Relaxed surfaces of LiBiS2 (Pnma)

Miller indices refer to the conventional cell with roughly a = 6.4 Å, b = 4.0 Å, c = 14.9 Å. A slab's termination, or an adsorbate's site, needn't be the most stable one. Unless it was free, the lattice is the bulk crystal's, which may come from another functional.

A (101) slab (8 Bi, 8 Li and 16 S atoms), relaxed in r2SCAN with the first 14 atoms held:
32
Lattice="4.0206 0 0 0 16.6779 0 0 0 25.8611" pbc="T T F"
S 1.005 8.836 10.541
S 1.005 2.117 11.037
Bi 3.015 0.38 11.165
S 1.005 14.692 11.512
Bi 3.015 6.863 11.891
Li 3.015 13.603 12.53
S 3.015 11.179 12.886
S 1.005 5.499 12.975
Li 1.005 3.074 13.331
Bi 1.005 9.815 13.97
S 3.015 1.985 14.349
Bi 1.005 16.298 14.696
S 3.015 14.561 14.824
S 3.015 7.842 15.32
S 3.015 9.081 7.417
Bi 1.005 7.632 8.278
S 3.015 0.022 8.661
Li 1.005 1.292 8.725
Bi 1.005 14.093 9.003
S 3.015 12.455 9.088
S 3.015 5.525 9.731
Li 3.015 10.067 9.795
Li 1.005 4.57 10.632
Li 3.015 12.108 15.23
Li 1.005 6.611 16.066
S 1.005 11.153 16.13
S 1.005 4.223 16.773
Bi 3.015 2.585 16.858
Li 3.015 15.386 17.136
S 1.005 16.656 17.2
Bi 3.015 9.046 17.583
S 1.005 7.597 18.445
